Relaxed structures from a DFT study of SiHCl3 adsorbed on Cu(111)

They can include metastable forms and reference structures, such as a clean host or a free molecule. Learned potentials proposed many of the starting structures, and made any amorphous part.

A slab (Cl3Cu64HSi), relaxed in rev-vdW-DF2 with the first 32 atoms held:
69
Lattice="10.2041 0 0 -5.102 8.837 0 0 0 25" pbc="T T F"
Cu 1.276 0.736 6
Cu 3.826 0.736 6
Cu 6.378 0.736 6
Cu 8.929 0.736 6
Cu 0 2.946 6
Cu 2.551 2.946 6
Cu 5.102 2.946 6
Cu 7.653 2.946 6
Cu -1.276 5.155 6
Cu 1.275 5.155 6
Cu 3.826 5.155 6
Cu 6.378 5.155 6
Cu -2.551 7.364 6
Cu 0 7.364 6
Cu 2.551 7.364 6
Cu 5.102 7.364 6
Cu 0 0 8.083
Cu 2.551 0 8.083
Cu 5.102 0 8.083
Cu 7.653 0 8.083
Cu -1.276 2.209 8.083
Cu 1.275 2.209 8.083
Cu 3.826 2.209 8.083
Cu 6.378 2.209 8.083
Cu -2.551 4.418 8.083
Cu 0 4.418 8.083
Cu 2.551 4.418 8.083
Cu 5.102 4.418 8.083
Cu -3.827 6.628 8.083
Cu -1.276 6.628 8.083
Cu 1.276 6.628 8.083
Cu 3.826 6.628 8.083
Cu 2.517 1.493 10.147
Cu 5.068 1.493 10.148
Cu 7.618 1.492 10.148
Cu 3.793 3.702 10.148
Cu 6.343 3.703 10.145
Cu -2.588 5.912 10.145
Cu -0.034 5.911 10.148
Cu 2.517 5.912 10.149
Cu 5.068 5.911 10.148
Cu -3.861 8.118 10.145
Cu -1.311 8.119 10.146
Cu 1.241 8.12 10.149
Cu 3.793 8.119 10.146
Cu -0.035 1.495 10.152
Cu -1.308 3.7 10.152
Cu 1.238 3.701 10.16
Cu 1.236 0.752 12.197
Cu 3.788 0.757 12.204
Cu 6.335 0.761 12.212
Cu 8.883 0.756 12.205
Cu -0.049 2.967 12.23
Cu 2.517 2.968 12.207
Cu 5.063 2.97 12.207
Cu 7.604 2.969 12.205
Cu -1.324 5.185 12.197
Cu 1.235 5.186 12.209
Cu 3.787 5.18 12.207
Cu 6.335 5.179 12.21
Cu -2.594 7.388 12.208
Cu -0.043 7.393 12.205
Cu 2.51 7.391 12.207
Cu 5.06 7.388 12.21
H -0.183 2.892 14.332
Cl 2.425 2.414 15.526
Si 0.586 3.317 15.548
Cl 0.832 5.351 15.507
Cl -0.43 2.777 17.235

A slab (Cl3Cu64HSi), relaxed in rev-vdW-DF2 with the first 32 atoms held:
69
Lattice="10.2041 0 0 -5.102 8.837 0 0 0 25" pbc="T T F"
Cu 1.276 0.736 6
Cu 3.826 0.736 6
Cu 6.378 0.736 6
Cu 8.929 0.736 6
Cu 0 2.946 6
Cu 2.551 2.946 6
Cu 5.102 2.946 6
Cu 7.653 2.946 6
Cu -1.276 5.155 6
Cu 1.275 5.155 6
Cu 3.826 5.155 6
Cu 6.378 5.155 6
Cu -2.551 7.364 6
Cu 0 7.364 6
Cu 2.551 7.364 6
Cu 5.102 7.364 6
Cu 0 0 8.083
Cu 2.551 0 8.083
Cu 5.102 0 8.083
Cu 7.653 0 8.083
Cu -1.276 2.209 8.083
Cu 1.275 2.209 8.083
Cu 3.826 2.209 8.083
Cu 6.378 2.209 8.083
Cu -2.551 4.418 8.083
Cu 0 4.418 8.083
Cu 2.551 4.418 8.083
Cu 5.102 4.418 8.083
Cu -3.827 6.628 8.083
Cu -1.276 6.628 8.083
Cu 1.276 6.628 8.083
Cu 3.826 6.628 8.083
Cu -0.034 1.492 10.149
Cu 2.517 1.494 10.146
Cu 5.068 1.492 10.149
Cu -1.309 3.702 10.15
Cu 1.243 3.702 10.148
Cu 3.792 3.702 10.147
Cu 6.344 3.702 10.149
Cu -2.585 5.911 10.149
Cu -0.032 5.91 10.147
Cu 2.517 5.91 10.148
Cu 5.067 5.91 10.146
Cu -3.86 8.12 10.148
Cu -1.31 8.12 10.149
Cu 1.241 8.12 10.15
Cu 3.793 8.12 10.149
Cu 7.619 1.492 10.155
Cu 1.238 0.76 12.205
Cu 3.782 0.76 12.206
Cu 6.334 0.759 12.211
Cu 8.891 0.759 12.211
Cu -0.037 2.971 12.205
Cu 2.51 2.969 12.211
Cu 5.058 2.971 12.205
Cu 7.612 2.972 12.211
Cu -1.315 5.182 12.206
Cu 1.235 5.178 12.211
Cu 3.786 5.178 12.211
Cu 6.335 5.182 12.205
Cu -2.592 7.388 12.213
Cu -0.043 7.385 12.206
Cu 2.511 7.384 12.205
Cu 5.063 7.385 12.206
Cl 5.96 0.519 15.507
Cl 9.302 0.572 15.519
Cl 7.586 3.441 15.507
Si 7.614 1.512 16.192
H 7.607 1.516 17.668

A slab (Cl3Cu64HSi), relaxed in rev-vdW-DF2 with the first 32 atoms held:
69
Lattice="10.2041 0 0 -5.102 8.837 0 0 0 25" pbc="T T F"
Cu 1.276 0.736 6
Cu 3.826 0.736 6
Cu 6.378 0.736 6
Cu 8.929 0.736 6
Cu 0 2.946 6
Cu 2.551 2.946 6
Cu 5.102 2.946 6
Cu 7.653 2.946 6
Cu -1.276 5.155 6
Cu 1.275 5.155 6
Cu 3.826 5.155 6
Cu 6.378 5.155 6
Cu -2.551 7.364 6
Cu 0 7.364 6
Cu 2.551 7.364 6
Cu 5.102 7.364 6
Cu 0 0 8.083
Cu 2.551 0 8.083
Cu 5.102 0 8.083
Cu 7.653 0 8.083
Cu -1.276 2.209 8.083
Cu 1.275 2.209 8.083
Cu 3.826 2.209 8.083
Cu 6.378 2.209 8.083
Cu -2.551 4.418 8.083
Cu 0 4.418 8.083
Cu 2.551 4.418 8.083
Cu 5.102 4.418 8.083
Cu -3.827 6.628 8.083
Cu -1.276 6.628 8.083
Cu 1.276 6.628 8.083
Cu 3.826 6.628 8.083
Cu -0.032 1.493 10.145
Cu 2.516 1.493 10.147
Cu 5.067 1.493 10.149
Cu 7.618 1.493 10.148
Cu -1.309 3.701 10.147
Cu 1.242 3.699 10.145
Cu 3.791 3.701 10.145
Cu 6.342 3.702 10.149
Cu -2.586 5.912 10.149
Cu -0.035 5.911 10.148
Cu 5.068 5.911 10.148
Cu -3.861 8.122 10.145
Cu -1.311 8.121 10.148
Cu 2.517 5.914 10.152
Cu 1.243 8.119 10.16
Cu 3.79 8.119 10.152
Cu 1.234 0.761 12.21
Cu 3.781 0.763 12.207
Cu 6.332 0.769 12.207
Cu 8.893 0.766 12.197
Cu -0.042 2.969 12.209
Cu 2.509 2.969 12.21
Cu 5.058 2.973 12.207
Cu 7.611 2.974 12.205
Cu -1.322 5.176 12.204
Cu 1.232 5.17 12.196
Cu 3.788 5.174 12.205
Cu 6.335 5.179 12.212
Cu -2.598 7.389 12.207
Cu -0.051 7.387 12.207
Cu 2.514 7.385 12.23
Cu 5.066 7.388 12.205
H 2.638 7.311 14.32
Cl 6.783 0.95 15.508
Cl 0.009 6.893 15.494
Si 1.872 7.747 15.534
Cl 2.862 7.166 17.222

A slab (Cl3Cu64HSi), relaxed in rev-vdW-DF2 with the first 32 atoms held:
69
Lattice="10.2041 0 0 -5.102 8.837 0 0 0 25" pbc="T T F"
Cu 1.276 0.736 6
Cu 3.826 0.736 6
Cu 6.378 0.736 6
Cu 8.929 0.736 6
Cu 0 2.946 6
Cu 2.551 2.946 6
Cu 5.102 2.946 6
Cu 7.653 2.946 6
Cu -1.276 5.155 6
Cu 1.275 5.155 6
Cu 3.826 5.155 6
Cu 6.378 5.155 6
Cu -2.551 7.364 6
Cu 0 7.364 6
Cu 2.551 7.364 6
Cu 5.102 7.364 6
Cu 0 0 8.083
Cu 2.551 0 8.083
Cu 5.102 0 8.083
Cu 7.653 0 8.083
Cu -1.276 2.209 8.083
Cu 1.275 2.209 8.083
Cu 3.826 2.209 8.083
Cu 6.378 2.209 8.083
Cu -2.551 4.418 8.083
Cu 0 4.418 8.083
Cu 2.551 4.418 8.083
Cu 5.102 4.418 8.083
Cu -3.827 6.628 8.083
Cu -1.276 6.628 8.083
Cu 1.276 6.628 8.083
Cu 3.826 6.628 8.083
Cu 2.518 1.492 10.148
Cu 5.067 1.492 10.148
Cu 1.242 3.702 10.149
Cu 3.793 3.703 10.146
Cu 6.344 3.702 10.149
Cu -2.586 5.912 10.148
Cu -0.034 5.912 10.148
Cu 2.518 5.91 10.146
Cu 5.067 5.911 10.146
Cu -3.86 8.12 10.148
Cu 1.241 8.12 10.148
Cu 3.792 8.12 10.149
Cu -0.034 1.492 10.152
Cu 7.619 1.493 10.153
Cu -1.31 3.702 10.152
Cu -1.31 8.12 10.15
Cu 1.238 0.758 12.205
Cu 3.785 0.76 12.212
Cu 6.332 0.759 12.205
Cu 8.888 0.758 12.211
Cu -0.039 2.971 12.21
Cu 2.514 2.97 12.205
Cu 5.057 2.97 12.205
Cu 7.609 2.971 12.211
Cu -1.317 5.184 12.205
Cu 1.236 5.182 12.205
Cu 3.786 5.179 12.21
Cu 6.334 5.182 12.205
Cu -2.592 7.388 12.212
Cu -0.042 7.388 12.213
Cu 2.508 7.385 12.205
Cu 5.063 7.385 12.205
Cl 8.887 0.323 15.511
Cl 0.37 3.209 15.513
Cl 7.232 3.228 15.507
Si 8.897 2.254 16.192
H 8.895 2.254 17.667

A slab (Cl3Cu64HSi), relaxed in rev-vdW-DF2 with the first 32 atoms held:
69
Lattice="10.2041 0 0 -5.102 8.837 0 0 0 25" pbc="T T F"
Cu 1.276 0.736 6
Cu 3.826 0.736 6
Cu 6.378 0.736 6
Cu 8.929 0.736 6
Cu 0 2.946 6
Cu 2.551 2.946 6
Cu 5.102 2.946 6
Cu 7.653 2.946 6
Cu -1.276 5.155 6
Cu 1.275 5.155 6
Cu 3.826 5.155 6
Cu 6.378 5.155 6
Cu -2.551 7.364 6
Cu 0 7.364 6
Cu 2.551 7.364 6
Cu 5.102 7.364 6
Cu 0 0 8.083
Cu 2.551 0 8.083
Cu 5.102 0 8.083
Cu 7.653 0 8.083
Cu -1.276 2.209 8.083
Cu 1.275 2.209 8.083
Cu 3.826 2.209 8.083
Cu 6.378 2.209 8.083
Cu -2.551 4.418 8.083
Cu 0 4.418 8.083
Cu 2.551 4.418 8.083
Cu 5.102 4.418 8.083
Cu -3.827 6.628 8.083
Cu -1.276 6.628 8.083
Cu 1.276 6.628 8.083
Cu 3.826 6.628 8.083
Cu 2.517 1.492 10.148
Cu 5.066 1.493 10.146
Cu 1.242 3.702 10.148
Cu 3.792 3.703 10.145
Cu -2.587 5.912 10.146
Cu -0.033 5.912 10.146
Cu 2.518 5.91 10.145
Cu 5.067 5.91 10.145
Cu -3.861 8.12 10.148
Cu -1.31 8.12 10.15
Cu 1.241 8.119 10.146
Cu 3.792 8.119 10.148
Cu -0.034 1.493 10.152
Cu 7.619 1.495 10.156
Cu -1.312 3.7 10.156
Cu 6.345 3.701 10.152
Cu 1.237 0.758 12.207
Cu 3.783 0.76 12.212
Cu 6.327 0.755 12.197
Cu 8.89 0.753 12.206
Cu -0.034 2.97 12.208
Cu 2.513 2.97 12.206
Cu 5.053 2.969 12.204
Cu 7.605 2.973 12.23
Cu -1.317 5.189 12.198
Cu 1.236 5.182 12.203
Cu 3.785 5.179 12.209
Cu 6.333 5.185 12.205
Cu -2.594 7.389 12.212
Cu -0.043 7.388 12.211
Cu 2.508 7.384 12.203
Cu 5.062 7.385 12.207
H 7.488 3.04 14.328
Cl 8.413 0.542 15.498
Si 8.253 2.585 15.536
Cl -0.074 3.41 15.49
Cl 7.284 3.171 17.234
